Relaxed surfaces of ThGe (P63/mmc)

Miller indices refer to the conventional cell with roughly a = 4.3 Å, c = 63.7 Å. A slab's termination, or an adsorbate's site, needn't be the most stable one. Unless it was free, the lattice is the bulk crystal's, which may come from another functional.

A (0001) slab (36 Ge and 36 Th atoms), relaxed in r2SCAN:
72
Lattice="4.2998 0 0 0 7.4475 0 0 0 79.5843" pbc="T T F"
Ge 0 0.05 8.197
Th 2.15 6.307 9.756
Th 0 2.374 9.857
Ge 0 4.931 11.408
Ge 2.15 1.255 11.495
Th 2.15 3.734 13.256
Th 0 7.431 13.285
Ge 0 2.483 14.983
Ge 2.15 6.204 14.99
Th 2.15 1.242 16.763
Th 0 4.961 16.769
Ge 0 0 18.51
Ge 2.15 3.723 18.514
Th 0 2.482 20.278
Th 2.15 6.205 20.278
Ge 2.15 1.241 22.036
Ge 0 4.965 22.036
Th 0 -0.001 23.796
Th 2.15 3.723 23.797
Ge 0 2.482 25.56
Ge 2.15 6.206 25.56
Th 2.15 1.241 27.318
Th 0 4.964 27.317
Ge 0 0 29.086
Ge 2.15 3.723 29.086
Th 0 2.482 30.837
Th 2.15 6.206 30.837
Ge 2.15 1.241 32.616
Ge 0 4.965 32.616
Th 0 0 34.357
Th 2.15 3.724 34.357
Ge 0 2.482 36.155
Ge 2.15 6.206 36.155
Th 2.15 1.241 37.893
Th 0 4.965 37.893
Ge 2.15 3.722 39.792
Ge 0 7.446 39.792
Th 2.15 1.241 41.691
Th 0 4.965 41.691
Ge 0 2.482 43.429
Ge 2.15 6.206 43.429
Th 0 0.001 45.228
Th 2.15 3.724 45.228
Ge 2.15 1.241 46.969
Ge 0 4.965 46.969
Th 0 2.482 48.747
Th 2.15 6.206 48.747
Ge 0 0 50.498
Ge 2.15 3.724 50.499
Th 2.15 1.241 52.267
Th 0 4.964 52.267
Ge 0 2.482 54.024
Ge 2.15 6.206 54.025
Th 2.15 3.723 55.788
Th 0 7.446 55.787
Ge 2.15 1.241 57.549
Ge 0 4.965 57.548
Th 0 2.481 59.306
Th 2.15 6.206 59.306
Ge 0 -0.001 61.07
Ge 2.15 3.724 61.074
Th 2.15 1.238 62.815
Th 0 4.965 62.821
Ge 0 2.481 64.594
Ge 2.15 6.207 64.602
Th 0 0.01 66.328
Th 2.15 3.708 66.299
Ge 0 4.979 68.089
Ge 2.15 1.207 68.177
Th 2.15 6.097 69.728
Th 0 2.583 69.828
Ge 2.15 3.774 71.387

A (10-14) slab (54 Ge and 54 Th atoms), relaxed in r2SCAN:
108
Lattice="4.2998 0 0 0 64.3964 0 0 0 26.7163" pbc="T T F"
Ge 2.15 39.793 7.661
Th 2.15 45.453 7.987
Ge 0 11.78 8.128
Th 0 5.988 8.342
Ge 0 32.221 8.458
Th 0 38.066 8.527
Ge 2.15 62.49 8.469
Th 0 27.45 8.695
Ge 0 43.621 8.751
Ge 0 47.319 8.85
Th 2.15 13.463 9.051
Th 2.15 2.88 9.237
Ge 2.15 7.719 9.16
Th 0 51.55 9.324
Ge 2.15 36.229 9.549
Ge 2.15 25.682 9.568
Th 2.15 20.755 9.709
Th 2.15 30.761 9.756
Th 2.15 41.743 9.881
Th 0 63.857 9.858
Ge 2.15 53.405 10.056
Th 0 9.686 10.194
Ge 0 15.303 10.159
Th 2.15 60.256 10.283
Ge 0 18.983 10.408
Th 0 34.369 10.619
Th 2.15 48.51 10.565
Ge 0 4.328 10.664
Ge 0 58.061 10.696
Ge 0 29.042 11.014
Ge 0 39.851 10.967
Th 0 24.073 11.055
Th 0 55.169 11.283
Ge 2.15 1.015 11.416
Ge 2.15 11.527 11.352
Th 0 45.128 11.403
Th 2.15 16.973 11.455
Th 2.15 6.124 11.827
Ge 0 50.215 11.783
Ge 0 61.671 11.818
Ge 2.15 32.643 12.029
Th 2.15 38 12.009
Ge 2.15 22.261 12.093
Ge 2.15 57.508 12.209
Th 2.15 27.364 12.316
Th 0 13.354 12.507
Ge 2.15 43.305 12.544
Ge 0 7.98 12.802
Ge 2.15 46.762 12.887
Th 2.15 51.969 12.908
Th 0 2.485 13.007
Th 0 20.374 13.2
Ge 0 36.18 13.181
Th 0 30.906 13.358
Th 2.15 63.104 13.358
Ge 0 25.633 13.536
Th 0 41.438 13.516
Th 0 59.327 13.709
Th 2.15 9.843 13.808
Ge 2.15 15.051 13.83
Ge 0 53.833 13.914
Ge 2.15 18.507 14.172
Th 0 48.458 14.21
Th 2.15 34.448 14.401
Ge 2.15 4.304 14.508
Ge 2.15 39.551 14.623
Th 2.15 23.813 14.708
Ge 2.15 29.17 14.688
Ge 0 0.141 14.899
Ge 0 11.598 14.933
Th 2.15 55.688 14.889
Th 0 16.685 15.313
Th 2.15 44.839 15.261
Ge 2.15 60.797 15.3
Th 0 6.644 15.433
Ge 2.15 50.286 15.364
Ge 0 21.961 15.749
Ge 0 32.77 15.702
Th 0 37.739 15.661
Ge 0 3.751 16.02
Th 0 27.444 16.097
Ge 0 57.484 16.052
Th 2.15 13.302 16.152
Ge 0 42.83 16.308
Th 2.15 1.557 16.433
Th 0 52.126 16.522
Ge 0 46.509 16.557
Ge 2.15 8.408 16.66
Th 2.15 20.069 16.835
Th 0 62.352 16.858
Th 2.15 31.052 16.96
Th 2.15 41.058 17.008
Ge 2.15 36.131 17.148
Ge 2.15 25.583 17.167
Th 0 10.262 17.393
Th 2.15 58.933 17.479
Ge 2.15 54.093 17.557
Th 2.15 48.35 17.665
Ge 0 14.494 17.866
Ge 0 18.192 17.966
Th 0 34.362 18.021
Th 0 23.747 18.189
Ge 2.15 63.719 18.248
Ge 0 29.591 18.258
Th 0 55.825 18.374
Ge 0 50.033 18.588
Th 2.15 16.359 18.729
Ge 2.15 22.02 19.055

A (10-11) slab (54 Ge and 54 Th atoms), relaxed in r2SCAN with the first 39 atoms held:
108
Lattice="4.2998 0 0 2.1499 64.0726 0 0 0 26.6802" pbc="T T F"
Th 4.3 20.96 11.435
Ge 2.15 1.254 11.531
Ge 2.15 43.901 11.527
Ge 4.3 26.219 11.741
Th 2.15 6.519 11.838
Th 4.3 31.495 12.049
Ge 2.15 51.162 11.95
Ge 2.15 11.829 12.147
Th 2.15 56.472 12.259
Ge 4.3 36.772 12.356
Ge 2.15 19.09 12.57
Ge 2.15 61.737 12.566
Th 4.3 42.03 12.662
Th 4.3 2.935 12.873
Th 2.15 24.399 12.879
Ge 4.3 47.459 12.978
Ge 4.3 8.223 13.18
Ge 2.15 29.665 13.185
Th 4.3 52.888 13.294
Th 4.3 13.488 13.487
Th 2.15 34.936 13.492
Ge 4.3 58.147 13.6
Th 4.3 17.286 13.708
Ge 2.15 40.223 13.8
Th 4.3 63.423 13.907
Ge 4.3 22.551 14.015
Th 2.15 45.488 14.107
Ge 2.15 4.627 14.215
Th 4.3 27.839 14.322
Th 2.15 49.286 14.328
Th 2.15 9.886 14.521
Ge 4.3 33.11 14.629
Ge 2.15 54.551 14.634
Ge 2.15 15.315 14.837
Th 4.3 38.375 14.936
Th 2.15 59.839 14.942
Ge 4.3 1.037 15.249
Th 2.15 20.744 15.153
Ge 4.3 43.685 15.245
Ge 4.3 1.845 7.847
Ge 4.3 43.904 8.014
Ge 2.15 26.209 8.276
Th 4.3 6.703 8.369
Ge 4.3 51.525 8.416
Ge 4.3 12.136 8.647
Th 2.15 31.682 8.586
Ge 2.15 36.742 8.748
Th 4.3 56.71 8.802
Ge 4.3 19.096 9.044
Th 2.15 42.226 9.025
Ge 4.3 61.989 9.099
Th 2.15 3.145 9.275
Ge 2.15 8.341 9.318
Th 4.3 24.539 9.268
Ge 4.3 29.964 9.341
Th 2.15 53.032 9.652
Ge 2.15 58.304 9.76
Th 2.15 13.625 9.861
Th 4.3 35.164 9.886
Th 2.15 17.512 10.131
Ge 4.3 40.449 10.088
Th 2.15 63.695 10.117
Ge 2.15 22.765 10.331
Th 4.3 45.534 10.445
Ge 4.3 4.847 10.512
Th 2.15 28.038 10.598
Th 4.3 49.661 10.649
Th 4.3 10.092 10.787
Ge 2.15 33.31 10.906
Ge 4.3 54.786 10.887
Ge 4.3 15.511 11.027
Th 2.15 38.597 11.14
Th 4.3 60.049 11.255
Ge 2.15 47.564 11.361
Ge 2.15 25.959 15.506
Th 4.3 6.3 15.609
Ge 4.3 50.904 15.636
Ge 4.3 11.534 15.812
Th 2.15 31.297 15.822
Th 4.3 56.24 16.039
Ge 2.15 36.581 16.069
Ge 4.3 18.97 16.211
Th 2.15 41.791 16.302
Ge 4.3 61.577 16.277
Th 2.15 2.75 16.503
Ge 4.3 15.237 16.524
Th 4.3 24.086 16.517
Ge 2.15 47.169 16.899
Th 2.15 52.652 16.92
Ge 2.15 8.067 17.014
Th 2.15 13.126 17.034
Ge 4.3 29.362 17.02
Th 4.3 34.727 17.116
Th 2.15 17.281 17.278
Ge 2.15 58.052 17.439
Th 2.15 63.181 17.425
Ge 4.3 40.051 17.634
Th 4.3 45.23 17.593
Ge 4.3 4.242 17.746
Th 4.3 49.027 17.732
Th 2.15 27.64 17.787
Ge 2.15 22.366 17.86
Th 4.3 9.691 17.997
Ge 4.3 54.156 18.117
Ge 2.15 33.092 18.182
Th 2.15 38.23 18.373
Th 4.3 59.692 18.421
Th 4.3 20.529 18.598
